Relaxed structures: Cmcm ZrSi2(021) on R-3m BaTiF6(11-20)

2 cells of ZrSi2(021) on 2 of BaTiF6(11-20), with [100] along [0001]; the film is strained by +4.6% and −4.3% in the plane and +0.5% along its normal. The learned potential PET-MAD placed the film on the substrate, for up to three pairs of terminations. DFT then relaxed up to 6 Å on each side of the interface, with the rest of the substrate held and the rest of the film rigid, and the same atoms of each slab alone.

The interface (10 Ba, 60 F, 32 Si, 10 Ti and 16 Zr atoms), relaxed in r2SCAN+rVV10:
128
Lattice="3.5257 6.2508 0 -6.2128 6.2508 0 0 0 44.8" pbc="T T F"
F 0.609 2.34 6.84
F -1.955 3.907 6.832
F -0.735 8.591 6.84
F -3.299 10.158 6.832
Ti -3.104 3.125 8.027
F -3.97 4.808 8.045
F 0.899 4.808 8.045
F -3.584 7.693 8.039
F 1.285 7.693 8.039
Ti -4.447 9.376 8.027
Ba -6.211 6.252 8.242
Ba -1.342 6.252 8.242
F 0.617 2.492 9.408
F -1.95 3.761 9.401
F -0.727 8.743 9.408
F -3.294 10.012 9.401
F -4.976 5.633 10.548
F -0.107 5.633 10.548
F -2.584 6.868 10.545
F 2.286 6.868 10.545
Ba -0.672 3.125 11.835
F -3.033 4.532 11.835
F 1.836 4.532 11.835
Ti -3.778 6.251 11.835
Ti 1.091 6.251 11.835
F -4.524 7.97 11.835
F 0.346 7.97 11.835
Ba -2.015 9.376 11.835
F -4.984 5.633 13.129
F -0.115 5.633 13.129
F -2.572 6.869 13.129
F 2.297 6.869 13.129
F 0.557 2.507 14.214
F -1.9 3.744 14.214
F -0.787 8.758 14.214
F -3.244 9.994 14.214
Ba 0 0 15.508
Ti -3.106 3.125 15.508
Ti 1.763 3.125 15.508
F -3.852 4.844 15.508
F 1.017 4.844 15.508
Ba -1.343 6.251 15.508
F -3.704 7.657 15.508
F 1.165 7.657 15.508
F 0.557 2.507 16.802
F -1.9 3.744 16.802
F -0.787 8.758 16.802
F -3.244 9.994 16.802
F -4.984 5.633 17.887
F -0.115 5.633 17.887
F -2.572 6.869 17.887
F 2.297 6.869 17.887
Ba -0.648 3.15 19.195
F -3.01 4.526 19.224
F 1.853 4.571 19.221
Ti -3.771 6.237 19.165
Ti 1.077 6.282 19.16
F 0.286 7.974 19.206
Ba -2.07 9.386 19.233
F -4.547 7.956 19.258
F -4.992 5.584 20.45
F -0.101 5.612 20.475
F -2.583 6.861 20.486
F 2.27 7.003 20.457
F -1.869 3.777 21.738
F -0.877 8.848 21.694
F -3.312 10.131 21.759
F 0.599 2.543 21.994
Ba 3.467 6.277 22.663
Ba -1.287 6.255 22.764
Ti -3.182 3.238 22.926
F -3.859 4.995 22.931
F 1.055 4.932 22.973
F 1.014 7.722 22.999
F -3.145 8.031 22.985
Ti -4.351 9.436 23.218
F -5.059 7.942 24.343
F -0.991 8.984 24.444
F -3.063 10.406 24.388
F -2.189 3.684 24.452
Si 0.367 4.162 25.67
Si 2.051 7.068 25.711
Si -2.784 6.246 26.025
Si -1.002 9.141 26.212
Zr -5.168 7.689 26.558
Zr -3.341 10.794 26.661
Zr -1.943 3.382 26.849
Zr -0.231 6.507 27.007
Si -4.286 5.037 27.455
Si -2.646 8.084 27.58
Si 0.629 3.821 27.946
Si 2.386 6.958 27.98
Si -1.203 5.011 28.945
Si 0.59 8.19 28.944
Si -2.418 10.149 29.227
Si -4.223 7.027 29.282
Zr -0.283 2.292 29.986
Zr 1.478 5.404 29.974
Zr -3.424 4.351 30.218
Zr -1.662 7.48 30.221
Si -5.718 5.879 30.929
Si -3.955 9.005 30.929
Si -0.742 4.689 31.256
Si 1.021 7.815 31.256
Si -2.567 5.957 32.238
Si -0.804 9.083 32.238
Si 0.647 1.639 32.565
Si 2.41 4.764 32.565
Zr -1.657 3.166 33.247
Zr 0.106 6.291 33.247
Zr -4.791 5.255 33.513
Zr -3.028 8.38 33.513
Si 0.886 3.638 34.19
Si 2.648 6.764 34.19
Si -2.084 5.581 34.585
Si -0.321 8.706 34.585
Si -3.9 6.836 35.552
Si -2.137 9.961 35.552
Si -0.78 2.556 35.909
Si 0.983 5.681 35.909
Zr -3.085 4.127 36.625
Zr -1.322 7.252 36.625
Zr -4.418 9.29 36.777
Zr -2.655 12.415 36.777
Si -0.455 4.453 37.433
Si 1.308 7.579 37.433
Si -3.739 6.733 37.874
Si -1.976 9.859 37.874

The strained slab of Cmcm ZrSi2(021) alone (32 Si and 16 Zr atoms), relaxed in r2SCAN+rVV10:
48
Lattice="3.5257 6.2508 0 -6.2128 6.2508 0 0 0 25.6" pbc="T T F"
Si 0.384 4.058 6.671
Si 2.146 7.183 6.671
Si -2.911 6.322 7.07
Si -1.149 9.447 7.07
Zr -5.16 7.774 7.767
Zr -3.397 10.9 7.767
Zr -2.035 3.481 7.928
Zr -0.272 6.606 7.928
Si -4.339 5.084 8.625
Si -2.576 8.21 8.625
Si 0.507 3.981 8.979
Si 2.27 7.106 8.979
Si -1.294 5.178 9.95
Si 0.469 8.304 9.95
Si -4.237 7.125 10.334
Si -2.474 10.251 10.334
Zr -0.342 2.396 11.013
Zr 1.421 5.521 11.013
Zr -3.471 4.459 11.304
Zr -1.708 7.585 11.304
Si -5.769 5.988 11.983
Si -4.006 9.114 11.983
Si -0.793 4.798 12.31
Si 0.97 7.924 12.31
Si -2.618 6.066 13.293
Si -0.855 9.192 13.293
Si 0.596 1.748 13.62
Si 2.359 4.873 13.62
Zr -1.707 3.275 14.302
Zr 0.056 6.4 14.302
Zr -4.841 5.364 14.567
Zr -3.079 8.489 14.567
Si 0.835 3.747 15.245
Si 2.598 6.873 15.245
Si -2.135 5.69 15.639
Si -0.372 8.815 15.639
Si -3.95 6.945 16.606
Si -2.188 10.07 16.606
Si -0.831 2.665 16.963
Si 0.932 5.79 16.963
Zr -3.135 4.236 17.679
Zr -1.373 7.361 17.679
Zr -0.019 0.022 17.831
Zr 1.744 3.148 17.831
Si -0.505 4.562 18.487
Si 1.257 7.687 18.487
Si -3.789 6.842 18.928
Si -2.027 9.967 18.928
